Relaxed structures from a DFT study of Mg on Cu's site at the 1/2⟨110⟩ edge dislocation in Cu (Fm-3m)

They can include metastable forms and reference structures, such as a clean host or a free molecule. Learned potentials proposed many of the starting structures, and made any amorphous part.

The defect in the dipole's cell (Cu743Mg), relaxed in PBEsol with the first 504 atoms held:
744
Lattice="39.2928 0 0 0.0652 24.6673 2.1821 0 0 8.7284" pbc="T T T"
Cu 5.089 1.185 0.643
Cu 7.713 1.241 0.63
Cu 12.999 1.242 0.629
Cu 15.63 1.194 0.639
Cu 10.354 1.254 0.627
Cu 18.799 7.198 0.646
Cu 26.096 0.787 0.714
Cu 28.706 0.751 0.716
Cu 23.487 0.863 0.704
Cu 20.872 0.974 0.684
Cu 2.47 1.083 0.664
Cu 18.251 1.096 0.66
Cu 4.413 7.314 0.707
Cu 16.393 7.328 0.745
Cu 6.801 7.376 0.841
Cu 14.007 7.36 0.882
Cu 9.194 7.347 0.952
Cu 11.606 7.337 0.968
Cu 11.69 3.262 1.247
Cu 1.09 3.043 1.344
Cu 19.637 3.057 1.338
Cu 3.714 3.163 1.313
Cu 6.355 3.248 1.277
Cu 14.358 3.248 1.267
Cu 17.007 3.177 1.303
Cu 9.016 3.266 1.251
Cu 25.071 9.005 1.345
Cu 27.552 8.967 1.328
Cu 27.433 2.8 1.384
Cu 30.016 2.782 1.385
Cu 32.599 2.797 1.386
Cu 35.184 2.846 1.381
Cu 22.25 2.94 1.364
Cu 24.846 2.852 1.379
Cu 37.776 2.931 1.367
Cu 22.6 9.085 1.366
Cu 20.147 9.207 1.397
Cu 3.089 9.328 1.43
Cu 17.708 9.346 1.448
Cu 22.742 15.31 1.433
Cu 5.526 9.432 1.498
Cu 15.269 9.433 1.52
Cu 20.303 15.45 1.482
Cu 15.375 15.643 1.532
Cu 17.848 15.568 1.511
Cu 7.921 15.679 1.546
Cu 12.893 15.679 1.548
Cu 10.399 9.442 1.607
Cu 12.832 9.444 1.587
Cu 7.966 9.455 1.571
Cu 10.407 15.689 1.554
Cu 10.356 5.27 1.825
Cu 13.034 5.269 1.841
Cu 4.961 5.233 1.935
Cu 15.742 5.24 1.909
Cu 7.671 5.276 1.856
Cu 21.044 5.02 2.031
Cu 38.989 5.01 2.039
Cu 2.3 5.124 2.001
Cu 18.425 5.138 1.986
Cu 28.745 4.833 2.072
Cu 31.298 4.831 2.073
Cu 23.625 4.925 2.056
Cu 26.189 4.862 2.068
Cu 33.853 4.858 2.071
Cu 36.414 4.918 2.061
Cu 23.883 11.112 2.106
Cu 26.346 11.054 2.075
Cu 21.429 11.22 2.137
Cu 24.061 17.325 2.143
Cu 18.982 11.357 2.171
Cu 4.266 11.46 2.203
Cu 6.72 11.522 2.248
Cu 16.533 11.468 2.212
Cu 21.652 17.459 2.234
Cu 24.803 23.457 2.235
Cu 22.181 23.559 2.213
Cu 19.561 23.681 2.189
Cu 3.9 23.779 2.171
Cu 16.947 23.789 2.17
Cu 6.506 23.856 2.16
Cu 9.114 23.892 2.158
Cu 11.727 23.894 2.159
Cu 14.338 23.862 2.16
Cu 9.175 11.532 2.286
Cu 11.625 11.528 2.291
Cu 14.078 11.518 2.26
Cu 19.193 17.585 2.266
Cu 6.636 17.729 2.274
Cu 14.188 17.732 2.275
Cu 16.699 17.677 2.273
Cu 9.154 17.755 2.276
Cu 11.671 17.755 2.277
Cu 3.779 1.138 2.835
Cu 6.399 1.22 2.817
Cu 14.316 1.224 2.814
Cu 16.941 1.15 2.831
Cu 9.031 1.251 2.81
Cu 11.678 1.251 2.809
Cu 24.998 6.94 2.784
Cu 27.512 6.899 2.781
Cu 30.03 6.886 2.78
Cu 32.547 6.896 2.782
Cu 35.064 6.934 2.784
Cu 22.495 7.017 2.787
Cu 37.572 7.008 2.784
Cu 0.765 7.115 2.794
Cu 20.02 7.13 2.805
Cu 3.209 7.248 2.841
Cu 25.143 13.148 2.826
Cu 24.791 0.82 2.893
Cu 27.4 0.765 2.898
Cu 22.18 0.915 2.877
Cu 1.16 1.023 2.858
Cu 19.562 1.036 2.854
Cu 17.591 7.269 2.869
Cu 22.69 13.235 2.871
Cu 20.244 13.369 2.907
Cu 17.794 13.494 2.938
Cu 5.608 7.36 2.953
Cu 15.2 7.36 2.996
Cu 5.47 13.57 2.965
Cu 7.936 13.607 2.993
Cu 10.403 13.612 3.007
Cu 12.869 13.604 2.997
Cu 15.334 13.572 2.97
Cu 20.692 19.578 3.042
Cu 18.099 19.684 3.009
Cu 7.864 19.8 2.985
Cu 10.417 19.815 2.985
Cu 12.971 19.803 2.987
Cu 15.529 19.76 2.993
Cu 12.81 7.347 3.118
Cu 7.995 7.365 3.088
Cu 23.334 19.458 3.099
Cu 10.399 7.336 3.155
Cu 7.683 3.263 3.444
Cu 10.353 3.264 3.428
Cu 13.026 3.259 3.437
Cu 20.946 2.996 3.534
Cu 39.077 2.984 3.539
Cu 2.4 3.104 3.512
Cu 18.324 3.12 3.504
Cu 5.032 3.214 3.477
Cu 15.685 3.222 3.467
Cu 23.833 9.04 3.537
Cu 26.311 8.982 3.518
Cu 28.795 8.958 3.506
Cu 26.14 2.821 3.565
Cu 28.725 2.787 3.567
Cu 31.308 2.786 3.568
Cu 33.891 2.817 3.567
Cu 23.549 2.892 3.555
Cu 36.479 2.884 3.558
Cu 21.371 9.142 3.562
Cu 1.87 9.259 3.587
Cu 18.926 9.278 3.602
Cu 4.307 9.389 3.643
Cu 23.96 15.253 3.582
Cu 21.523 15.38 3.643
Cu 14.05 9.445 3.74
Cu 16.489 9.4 3.664
Cu 6.747 9.452 3.719
Cu 19.077 15.513 3.68
Cu 16.613 15.611 3.704
Cu 6.678 15.664 3.721
Cu 9.164 15.687 3.733
Cu 11.65 15.686 3.735
Cu 14.135 15.665 3.723
Cu 22.108 21.536 3.732
Cu 19.487 21.659 3.703
Cu 6.545 21.821 3.673
Cu 14.296 21.827 3.674
Cu 16.885 21.76 3.683
Cu 9.128 21.856 3.671
Cu 11.711 21.858 3.672
Cu 9.183 9.448 3.778
Cu 11.615 9.441 3.786
Cu 24.745 21.429 3.769
Cu 9.018 5.274 4.016
Cu 11.693 5.269 4.009
Cu 17.093 5.196 4.133
Cu 6.315 5.265 4.074
Cu 14.385 5.262 4.051
Cu 24.909 4.889 4.246
Cu 35.132 4.884 4.25
Cu 22.338 4.968 4.228
Cu 37.699 4.961 4.234
Cu 0.993 5.065 4.204
Cu 19.741 5.077 4.194
Cu 3.622 5.183 4.154
Cu 27.468 4.844 4.253
Cu 30.021 4.828 4.255
Cu 32.575 4.841 4.255
Cu 25.114 11.077 4.273
Cu 22.654 11.16 4.304
Cu 20.205 11.288 4.336
Cu 5.203 23.822 4.347
Cu 15.642 23.831 4.346
Cu 7.809 23.879 4.34
Cu 10.42 23.897 4.341
Cu 13.033 23.882 4.341
Cu 17.758 11.419 4.373
Cu 5.492 11.499 4.407
Cu 15.305 11.501 4.418
Cu 22.862 17.388 4.38
Cu 20.428 17.526 4.438
Cu 26.115 23.425 4.424
Cu 23.492 23.503 4.407
Cu 20.87 23.62 4.383
Cu 18.253 23.739 4.361
Cu 7.948 11.531 4.452
Cu 10.4 11.53 4.475
Cu 12.851 11.526 4.461
Cu 17.949 17.636 4.453
Cu 7.895 17.745 4.457
Cu 12.93 17.747 4.459
Cu 15.445 17.709 4.456
Cu 10.413 17.758 4.459
Cu 20.872 0.974 5.048
Cu 2.47 1.083 5.029
Cu 18.251 1.096 5.024
Cu 5.089 1.185 5.007
Cu 7.713 1.241 4.994
Cu 12.999 1.242 4.993
Cu 15.63 1.194 5.003
Cu 10.354 1.254 4.991
Cu 26.254 6.915 4.964
Cu 28.771 6.889 4.962
Cu 31.288 6.888 4.963
Cu 33.806 6.911 4.966
Cu 23.744 6.974 4.967
Cu 36.32 6.966 4.966
Cu 21.253 7.069 4.975
Cu 38.819 7.058 4.969
Cu 1.993 7.179 4.992
Cu 18.799 7.198 5.011
Cu 23.916 13.183 5.031
Cu 26.096 0.787 5.079
Cu 28.706 0.751 5.08
Cu 23.487 0.863 5.068
Cu 4.413 7.314 5.071
Cu 16.393 7.328 5.109
Cu 21.467 13.3 5.072
Cu 19.02 13.436 5.105
Cu 16.565 13.54 5.136
Cu 6.801 7.376 5.206
Cu 14.007 7.36 5.246
Cu 6.703 13.594 5.162
Cu 9.17 13.612 5.185
Cu 11.636 13.61 5.187
Cu 14.101 13.593 5.167
Cu 22.005 19.517 5.248
Cu 19.391 19.634 5.205
Cu 16.812 19.727 5.182
Cu 6.586 19.781 5.169
Cu 9.141 19.811 5.166
Cu 11.694 19.812 5.167
Cu 14.249 19.785 5.171
Cu 9.194 7.347 5.316
Cu 11.606 7.337 5.332
Cu 24.681 19.411 5.322
Cu 6.355 3.248 5.641
Cu 14.358 3.248 5.632
Cu 9.016 3.266 5.615
Cu 11.69 3.262 5.612
Cu 27.433 2.8 5.749
Cu 35.184 2.846 5.746
Cu 22.25 2.94 5.728
Cu 24.846 2.852 5.743
Cu 37.776 2.931 5.731
Cu 1.09 3.043 5.708
Cu 19.637 3.057 5.702
Cu 3.714 3.163 5.677
Cu 17.007 3.177 5.668
Cu 25.071 9.005 5.709
Cu 27.552 8.967 5.693
Cu 22.6 9.085 5.73
Cu 30.016 2.782 5.75
Cu 32.599 2.797 5.75
Cu 20.147 9.207 5.761
Cu 3.089 9.328 5.794
Cu 17.708 9.346 5.812
Cu 22.742 15.31 5.798
Cu 20.303 15.45 5.846
Cu 5.526 9.432 5.862
Cu 15.269 9.433 5.884
Cu 7.966 9.455 5.936
Cu 15.375 15.643 5.896
Cu 17.848 15.568 5.875
Cu 7.921 15.679 5.91
Cu 10.407 15.689 5.918
Cu 12.893 15.679 5.912
Cu 23.424 21.477 5.933
Cu 20.795 21.598 5.898
Cu 18.184 21.713 5.874
Cu 5.251 21.791 5.859
Cu 7.837 21.843 5.854
Cu 13.003 21.847 5.855
Cu 15.589 21.798 5.86
Cu 10.42 21.861 5.854
Cu 10.399 9.442 5.971
Cu 12.832 9.444 5.951
Cu 7.671 5.276 6.22
Cu 10.356 5.27 6.189
Cu 13.034 5.268 6.205
Cu 18.425 5.138 6.35
Cu 4.961 5.233 6.299
Cu 15.742 5.24 6.273
Cu 28.745 4.833 6.436
Cu 31.298 4.831 6.437
Cu 23.625 4.925 6.421
Cu 26.189 4.862 6.432
Cu 33.853 4.858 6.435
Cu 36.414 4.918 6.425
Cu 21.044 5.02 6.395
Cu 38.989 5.01 6.403
Cu 2.3 5.124 6.365
Cu 26.346 11.054 6.439
Cu 23.883 11.112 6.471
Cu 21.429 11.22 6.501
Cu 18.982 11.357 6.535
Cu 24.061 17.325 6.507
Cu 3.9 23.779 6.536
Cu 16.947 23.789 6.534
Cu 6.506 23.856 6.524
Cu 9.114 23.892 6.523
Cu 11.727 23.894 6.523
Cu 14.338 23.862 6.525
Cu 4.266 11.46 6.567
Cu 6.72 11.522 6.612
Cu 9.175 11.532 6.65
Cu 14.078 11.518 6.624
Cu 16.533 11.468 6.577
Cu 21.652 17.459 6.599
Cu 19.193 17.585 6.631
Cu 6.636 17.729 6.638
Cu 14.188 17.732 6.639
Cu 16.699 17.677 6.637
Cu 9.154 17.755 6.641
Cu 11.671 17.755 6.642
Cu 24.803 23.457 6.599
Cu 22.181 23.559 6.577
Cu 19.561 23.681 6.553
Cu 11.625 11.528 6.655
Cu 24.998 6.94 7.148
Cu 27.512 6.899 7.145
Cu 30.03 6.886 7.144
Cu 32.547 6.896 7.146
Cu 35.064 6.934 7.148
Cu 37.572 7.008 7.148
Cu 22.18 0.915 7.241
Cu 1.16 1.023 7.222
Cu 19.562 1.036 7.218
Cu 3.779 1.138 7.199
Cu 6.399 1.22 7.181
Cu 14.316 1.224 7.178
Cu 16.941 1.15 7.195
Cu 9.031 1.251 7.173
Cu 11.678 1.251 7.173
Cu 22.495 7.017 7.151
Cu 0.765 7.115 7.157
Cu 20.02 7.13 7.168
Cu 3.209 7.248 7.204
Cu 17.591 7.269 7.233
Cu 25.143 13.148 7.19
Cu 22.69 13.235 7.235
Cu 24.791 0.82 7.256
Cu 27.4 0.765 7.262
Cu 5.608 7.36 7.316
Cu 20.244 13.369 7.271
Cu 17.794 13.494 7.303
Cu 5.47 13.57 7.33
Cu 15.334 13.572 7.334
Cu 7.864 19.8 7.349
Cu 10.417 19.815 7.349
Cu 15.2 7.36 7.36
Cu 7.936 13.607 7.357
Cu 10.403 13.612 7.371
Cu 12.869 13.604 7.362
Cu 20.692 19.578 7.406
Cu 18.099 19.684 7.374
Cu 12.971 19.803 7.351
Cu 15.529 19.76 7.357
Cu 10.399 7.336 7.519
Cu 12.809 7.347 7.482
Cu 7.995 7.365 7.452
Cu 23.334 19.458 7.463
Cu 5.032 3.214 7.841
Cu 15.685 3.222 7.83
Cu 7.683 3.263 7.808
Cu 10.353 3.264 7.792
Cu 13.026 3.259 7.801
Cu 26.14 2.821 7.929
Cu 28.725 2.787 7.931
Cu 31.308 2.786 7.932
Cu 33.891 2.817 7.931
Cu 23.549 2.892 7.919
Cu 36.479 2.884 7.921
Cu 20.946 2.996 7.898
Cu 39.077 2.984 7.902
Cu 2.4 3.104 7.875
Cu 18.324 3.12 7.868
Cu 23.833 9.04 7.901
Cu 26.311 8.982 7.882
Cu 28.795 8.958 7.869
Cu 21.371 9.142 7.926
Cu 23.96 15.253 7.947
Cu 1.87 9.259 7.951
Cu 18.926 9.278 7.965
Cu 4.307 9.389 8.007
Cu 16.489 9.4 8.028
Cu 21.523 15.379 8.007
Cu 19.077 15.513 8.045
Cu 6.545 21.821 8.037
Cu 14.296 21.827 8.038
Cu 16.885 21.76 8.048
Cu 9.128 21.856 8.036
Cu 11.711 21.858 8.036
Cu 9.183 9.448 8.142
Cu 14.05 9.445 8.104
Cu 6.747 9.452 8.083
Cu 16.613 15.611 8.069
Cu 6.678 15.664 8.086
Cu 9.164 15.687 8.098
Cu 11.65 15.686 8.099
Cu 14.135 15.665 8.088
Cu 24.745 21.429 8.134
Cu 22.108 21.536 8.097
Cu 19.487 21.659 8.067
Cu 11.615 9.441 8.15
Cu 6.315 5.265 8.438
Cu 9.018 5.274 8.38
Cu 11.693 5.269 8.373
Cu 14.385 5.262 8.414
Cu 3.622 5.183 8.518
Cu 17.093 5.196 8.497
Cu 27.468 4.844 8.616
Cu 30.021 4.828 8.618
Cu 32.575 4.841 8.619
Cu 24.909 4.889 8.609
Cu 35.132 4.884 8.613
Cu 22.338 4.968 8.592
Cu 37.699 4.961 8.597
Cu 0.993 5.065 8.568
Cu 19.741 5.077 8.558
Cu 25.114 11.077 8.637
Cu 22.654 11.16 8.668
Cu 20.205 11.288 8.699
Cu 17.758 11.419 8.737
Cu 22.862 17.388 8.744
Cu 20.87 23.62 8.748
Cu 18.253 23.739 8.725
Cu 5.203 23.822 8.711
Cu 15.642 23.831 8.711
Cu 7.809 23.879 8.705
Cu 10.42 23.897 8.706
Cu 13.033 23.882 8.706
Cu 5.492 11.499 8.771
Cu 7.948 11.531 8.816
Cu 10.4 11.53 8.839
Cu 12.851 11.526 8.825
Cu 15.305 11.501 8.782
Cu 20.428 17.526 8.803
Cu 17.949 17.636 8.818
Cu 7.895 17.745 8.822
Cu 12.93 17.747 8.823
Cu 15.445 17.709 8.821
Cu 10.413 17.758 8.824
Cu 26.115 23.425 8.789
Cu 23.492 23.503 8.771
Cu 26.254 6.915 9.328
Cu 28.771 6.889 9.326
Cu 31.288 6.888 9.327
Cu 33.806 6.911 9.329
Cu 23.744 6.974 9.331
Cu 36.32 6.966 9.33
Cu 21.253 7.069 9.338
Cu 38.819 7.058 9.332
Cu 1.993 7.179 9.356
Cu 23.916 13.183 9.396
Cu 21.467 13.3 9.436
Cu 19.02 13.436 9.47
Cu 16.565 13.54 9.501
Cu 6.703 13.594 9.527
Cu 9.17 13.612 9.549
Cu 14.101 13.593 9.532
Cu 16.812 19.727 9.546
Cu 6.586 19.781 9.534
Cu 9.141 19.811 9.531
Cu 11.694 19.812 9.532
Cu 14.249 19.785 9.536
Cu 11.636 13.61 9.552
Cu 22.005 19.517 9.613
Cu 19.391 19.634 9.57
Cu 24.681 19.411 9.687
Cu 18.184 21.713 10.239
Cu 5.251 21.791 10.224
Cu 7.837 21.843 10.218
Cu 13.003 21.847 10.22
Cu 15.589 21.798 10.224
Cu 10.42 21.861 10.219
Cu 23.424 21.477 10.297
Cu 20.795 21.598 10.263
Cu 31.316 0.753 0.716
Cu 33.925 0.787 0.713
Cu 36.534 0.858 0.705
Cu 39.148 0.967 0.689
Cu 30.037 8.954 1.322
Cu 32.524 8.96 1.33
Cu 35.008 8.995 1.344
Cu 37.483 9.073 1.361
Cu 0.648 9.19 1.386
Cu 25.179 15.215 1.362
Cu 34.926 15.179 1.396
Cu 37.358 15.307 1.438
Cu 0.512 15.437 1.483
Cu 2.968 15.558 1.511
Cu 5.439 15.64 1.53
Cu 28.837 17.305 1.913
Cu 31.246 17.298 1.92
Cu 26.443 17.282 2.004
Cu 28.811 11.034 2.053
Cu 31.277 11.031 2.055
Cu 33.744 11.042 2.079
Cu 36.209 11.097 2.107
Cu 38.664 11.207 2.133
Cu 33.634 17.25 2.08
Cu 1.818 11.34 2.163
Cu 36.065 17.339 2.179
Cu 38.482 17.452 2.236
Cu 27.43 23.405 2.247
Cu 30.072 23.39 2.249
Cu 32.707 23.409 2.244
Cu 35.341 23.46 2.232
Cu 37.974 23.564 2.221
Cu 1.29 23.671 2.193
Cu 1.642 17.575 2.271
Cu 4.13 17.671 2.274
Cu 27.597 13.119 2.781
Cu 30.049 13.114 2.765
Cu 32.501 13.112 2.787
Cu 34.956 13.124 2.842
Cu 30.011 0.748 2.898
Cu 32.623 0.764 2.898
Cu 35.23 0.816 2.892
Cu 37.838 0.906 2.879
Cu 37.407 13.226 2.873
Cu 0.562 13.355 2.905
Cu 3.012 13.482 2.935
Cu 0.151 19.57 3.049
Cu 2.74 19.676 3.013
Cu 5.307 19.755 2.993
Cu 36.82 19.466 3.116
Cu 26.037 19.385 3.181
Cu 28.733 19.375 3.226
Cu 31.409 19.369 3.216
Cu 34.104 19.38 3.176
Cu 31.281 8.955 3.506
Cu 33.767 8.974 3.518
Cu 36.248 9.029 3.534
Cu 26.399 15.2 3.506
Cu 28.834 15.202 3.454
Cu 31.267 15.197 3.46
Cu 33.702 15.18 3.533
Cu 38.714 9.128 3.553
Cu 36.145 15.244 3.598
Cu 38.586 15.366 3.644
Cu 1.739 15.501 3.68
Cu 4.202 15.604 3.703
Cu 38.041 21.534 3.745
Cu 1.36 21.649 3.709
Cu 3.957 21.752 3.685
Cu 27.401 21.386 3.8
Cu 30.073 21.38 3.81
Cu 32.736 21.386 3.793
Cu 35.396 21.427 3.762
Cu 27.638 17.294 4.128
Cu 30.044 17.308 4.085
Cu 27.578 11.041 4.244
Cu 30.044 11.031 4.233
Cu 32.51 11.034 4.247
Cu 32.441 17.281 4.161
Cu 34.977 11.062 4.277
Cu 37.438 11.147 4.301
Cu 0.597 11.27 4.328
Cu 25.253 17.288 4.256
Cu 34.853 17.278 4.272
Cu 3.042 11.405 4.364
Cu 37.274 17.378 4.372
Cu 0.407 17.514 4.44
Cu 28.751 23.394 4.43
Cu 31.394 23.396 4.43
Cu 34.03 23.428 4.415
Cu 36.652 23.497 4.406
Cu 39.276 23.611 4.39
Cu 2.597 23.728 4.365
Cu 2.881 17.627 4.454
Cu 5.382 17.705 4.455
Cu 28.822 13.115 4.95
Cu 26.37 13.128 4.984
Cu 31.273 13.112 4.953
Cu 33.727 13.116 4.996
Cu 36.183 13.172 5.038
Cu 31.317 0.753 5.08
Cu 33.927 0.787 5.078
Cu 36.535 0.858 5.068
Cu 39.145 0.961 5.051
Cu 38.635 13.282 5.07
Cu 1.788 13.42 5.102
Cu 4.241 13.532 5.132
Cu 1.447 19.623 5.211
Cu 4.025 19.719 5.183
Cu 35.446 19.406 5.324
Cu 38.126 19.505 5.263
Cu 27.389 19.376 5.393
Cu 30.067 19.376 5.411
Cu 32.735 19.384 5.374
Cu 30.045 15.201 5.631
Cu 30.037 8.953 5.686
Cu 32.524 8.96 5.693
Cu 35.009 8.994 5.708
Cu 37.483 9.072 5.724
Cu 0.649 9.188 5.749
Cu 25.178 15.215 5.726
Cu 27.615 15.198 5.656
Cu 32.479 15.19 5.671
Cu 34.923 15.21 5.75
Cu 37.374 15.288 5.799
Cu 0.519 15.433 5.846
Cu 2.971 15.557 5.875
Cu 5.44 15.64 5.894
Cu 34.068 21.42 5.948
Cu 36.711 21.466 5.934
Cu 39.343 21.586 5.906
Cu 2.659 21.703 5.878
Cu 26.07 21.399 5.969
Cu 28.735 21.383 5.99
Cu 31.404 21.387 5.99
Cu 28.836 17.306 6.273
Cu 31.242 17.299 6.289
Cu 28.81 11.033 6.417
Cu 31.275 11.024 6.417
Cu 33.744 11.04 6.442
Cu 26.443 17.282 6.367
Cu 33.644 17.293 6.361
Cu 36.21 11.096 6.469
Cu 38.668 11.198 6.495
Cu 1.82 11.338 6.527
Cu 36.083 17.303 6.465
Cu 38.484 17.441 6.6
Cu 1.642 17.573 6.631
Cu 4.13 17.67 6.637
Cu 27.43 23.405 6.61
Cu 30.071 23.394 6.613
Cu 32.713 23.41 6.609
Cu 35.344 23.459 6.596
Cu 37.961 23.547 6.578
Cu 1.289 23.669 6.558
Cu 27.595 13.118 7.145
Cu 30.044 13.108 7.128
Cu 32.493 13.095 7.148
Cu 37.841 0.909 7.244
Cu 34.956 13.127 7.197
Cu 37.416 13.206 7.233
Cu 30.009 0.749 7.263
Cu 32.621 0.766 7.262
Cu 35.231 0.818 7.257
Cu 0.565 13.35 7.269
Cu 3.013 13.481 7.3
Cu 0.143 19.563 7.413
Cu 2.738 19.674 7.377
Cu 5.307 19.755 7.357
Cu 26.037 19.384 7.545
Cu 36.775 19.435 7.478
Cu 34.06 19.458 7.501
Cu 28.73 19.376 7.591
Cu 31.401 19.376 7.589
Cu 28.827 15.199 7.819
Cu 31.253 15.184 7.821
Cu 31.281 8.954 7.87
Cu 33.767 8.972 7.882
Cu 36.248 9.027 7.898
Cu 38.715 9.126 7.918
Cu 26.396 15.2 7.87
Cu 33.688 15.159 7.874
Cu 36.16 15.215 7.949
Cu 38.595 15.357 8.007
Cu 1.744 15.499 8.045
Cu 3.956 21.751 8.049
Cu 4.203 15.604 8.067
Cu 35.397 21.444 8.135
Cu 38.027 21.523 8.097
Cu 1.355 21.646 8.071
Cu 27.399 21.386 8.164
Cu 30.067 21.383 8.176
Cu 32.724 21.406 8.168
Cu 30.019 17.306 8.449
Cu 27.628 17.295 8.493
Cu 32.401 17.265 8.497
Cu 27.579 11.041 8.608
Cu 30.044 11.03 8.597
Cu 32.51 11.03 8.611
Cu 34.978 11.06 8.639
Cu 25.249 17.288 8.621
Mg 34.855 17.342 8.637
Cu 37.439 11.143 8.666
Cu 0.596 11.271 8.694
Cu 3.041 11.405 8.729
Cu 39.272 23.608 8.749
Cu 2.594 23.727 8.728
Cu 37.319 17.367 8.751
Cu 0.434 17.513 8.805
Cu 2.891 17.627 8.819
Cu 5.385 17.705 8.82
Cu 28.748 23.396 8.795
Cu 31.388 23.401 8.797
Cu 34.029 23.432 8.786
Cu 36.657 23.505 8.771
Cu 26.37 13.128 9.348
Cu 28.824 13.115 9.315
Cu 31.275 13.111 9.318
Cu 33.728 13.109 9.356
Cu 36.184 13.164 9.401
Cu 38.631 13.287 9.437
Cu 1.785 13.422 9.468
Cu 4.239 13.532 9.497
Cu 4.025 19.72 9.547
Cu 38.128 19.513 9.619
Cu 1.449 19.625 9.574
Cu 32.776 19.353 9.74
Cu 35.484 19.496 9.735
Cu 27.389 19.376 9.758
Cu 30.071 19.372 9.776
Cu 27.616 15.198 10.021
Cu 30.05 15.201 9.997
Cu 32.489 15.194 10.025
Cu 2.659 21.704 10.241
Cu 26.07 21.399 10.333
Cu 34.054 21.415 10.333
Cu 36.744 21.508 10.31
Cu 0.054 21.591 10.268
Cu 28.735 21.382 10.355
Cu 31.408 21.374 10.351
